Relaxed structures from a DFT study of atomic N adsorbed on Ni/Si-terminated NiSi(010) (axes b < a < c)

They can include metastable forms and reference structures, such as a clean host or a free molecule. Learned potentials proposed many of the starting structures, and made any amorphous part.

A slab (NNi40Si40), relaxed in rev-vdW-DF2 with the first 32 atoms held:
81
Lattice="11.2008 0 0 -5.6004 10.3126 0 0 0 20" pbc="T T F"
Ni 1.742 0.04 6
Ni 7.342 0.04 6
Si -0.473 0.931 6
Si 5.128 0.931 6
Ni 1.058 2.618 6
Ni 6.659 2.618 6
Si 3.273 3.509 6
Si 8.873 3.509 6
Ni 1.742 5.196 6
Ni 7.343 5.196 6
Si -0.473 6.087 6
Si 5.128 6.087 6
Ni 1.058 7.774 6
Ni 6.659 7.774 6
Si -2.328 8.666 6
Si 3.273 8.666 6
Si 2.328 1.647 7.682
Si 7.928 1.647 7.682
Ni -1.058 2.538 7.682
Ni 4.542 2.538 7.682
Si 0.473 4.225 7.682
Si 6.073 4.225 7.682
Ni -1.742 5.117 7.682
Ni 3.858 5.117 7.682
Si -3.273 6.803 7.682
Si 2.328 6.803 7.682
Ni -1.058 7.695 7.682
Ni 4.542 7.695 7.682
Si 0.473 9.382 7.682
Si 6.073 9.382 7.682
Ni -1.742 10.273 7.682
Ni 3.858 10.273 7.682
Ni 1.731 0.044 9.349
Si 5.15 0.94 9.341
Ni 6.67 2.636 9.347
Si 3.268 3.527 9.347
Ni 7.349 5.215 9.34
Si -0.463 6.09 9.344
Ni 1.062 7.774 9.336
Ni 6.641 7.788 9.35
Si -2.35 8.666 9.339
Ni 7.349 0.053 9.377
Si -0.484 0.944 9.373
Ni 1.052 2.63 9.379
Si 8.87 3.515 9.359
Ni 1.747 5.203 9.378
Si 5.113 6.102 9.37
Si 3.27 8.678 9.36
Ni 4.54 2.541 10.938
Si 2.375 1.628 10.997
Si 0.444 4.238 11.048
Si 6.087 4.249 11.011
Ni -1.737 5.135 11.023
Si -3.275 6.812 11.028
Ni -1.083 7.685 11.009
Si 0.454 9.342 10.993
Si 6.057 9.374 11.039
Ni -1.713 10.258 11.005
Si 7.898 1.678 11.084
Ni -1.087 2.551 11.065
Ni 3.895 5.117 11.091
Si 2.325 6.796 11.06
Ni 4.503 7.715 11.056
Ni 3.845 10.299 11.073
Ni 1.78 0.063 12.548
Ni 1.124 2.648 12.515
Ni 7.21 0.093 12.57
Si -0.335 0.926 12.648
Ni 6.602 2.697 12.625
Ni 1.76 5.198 12.591
Ni 7.329 5.273 12.585
Ni 1.027 7.81 12.591
Ni 6.684 7.828 12.587
Si 3.267 3.445 12.729
Si 8.732 3.516 12.658
Si -0.386 6.048 12.684
Si 5.209 6.108 12.688
Si -2.369 8.627 12.693
Si 3.128 8.688 12.67
Si 5.04 0.833 12.803
N 4.689 2.498 13.183

A slab (NNi40Si40), relaxed in rev-vdW-DF2 with the first 32 atoms held:
81
Lattice="11.2008 0 0 -5.6004 10.3126 0 0 0 20" pbc="T T F"
Ni 1.742 0.04 6
Ni 7.342 0.04 6
Si -0.473 0.931 6
Si 5.128 0.931 6
Ni 1.058 2.618 6
Ni 6.659 2.618 6
Si 3.273 3.509 6
Si 8.873 3.509 6
Ni 1.742 5.196 6
Ni 7.343 5.196 6
Si -0.473 6.087 6
Si 5.128 6.087 6
Ni 1.058 7.774 6
Ni 6.659 7.774 6
Si -2.328 8.666 6
Si 3.273 8.666 6
Si 2.328 1.647 7.682
Si 7.928 1.647 7.682
Ni -1.058 2.538 7.682
Ni 4.542 2.538 7.682
Si 0.473 4.225 7.682
Si 6.073 4.225 7.682
Ni -1.742 5.117 7.682
Ni 3.858 5.117 7.682
Si -3.273 6.803 7.682
Si 2.328 6.803 7.682
Ni -1.058 7.695 7.682
Ni 4.542 7.695 7.682
Si 0.473 9.382 7.682
Si 6.073 9.382 7.682
Ni -1.742 10.273 7.682
Ni 3.858 10.273 7.682
Ni 1.726 0.044 9.339
Si 5.164 0.925 9.343
Ni 1.04 2.636 9.324
Ni 6.662 2.629 9.347
Si 3.26 3.536 9.335
Si 8.868 3.518 9.344
Si -0.454 6.115 9.341
Si -2.355 8.66 9.334
Ni 7.357 0.044 9.379
Si -0.477 0.926 9.359
Ni 1.75 5.212 9.375
Ni 7.344 5.207 9.354
Si 5.129 6.084 9.373
Ni 1.076 7.797 9.383
Ni 6.646 7.786 9.359
Si 3.292 8.678 9.373
Ni 4.534 2.536 10.936
Ni -1.749 10.281 10.947
Si 2.299 1.661 10.967
Si 7.961 1.663 11.027
Ni -1.073 2.525 11.017
Si 0.443 4.214 11.026
Ni -1.731 5.138 10.99
Si -3.275 6.796 11.035
Ni -1.079 7.717 11.025
Si 6.111 4.175 11.055
Ni 3.91 5.094 11.09
Si 2.36 6.775 11.058
Ni 4.545 7.704 11.062
Si -5.077 9.387 11.085
Si 0.424 9.434 11.056
Ni 3.884 10.278 11.087
Ni 1.034 7.809 12.535
Ni 7.282 0.123 12.625
Ni 1.049 2.657 12.55
Ni 1.737 5.189 12.57
Ni 7.36 5.213 12.585
Si -0.391 6.042 12.645
Ni 6.678 7.803 12.6
Si 3.138 8.669 12.631
Ni 1.923 0.132 12.65
Si -0.3 0.885 12.677
Ni 6.701 2.581 12.651
Si 3.2 3.427 12.723
Si 8.836 3.52 12.657
Si 5.239 6.064 12.689
Si -2.394 8.58 12.685
Si 4.239 1.201 12.923
N 5.893 1.071 13.366
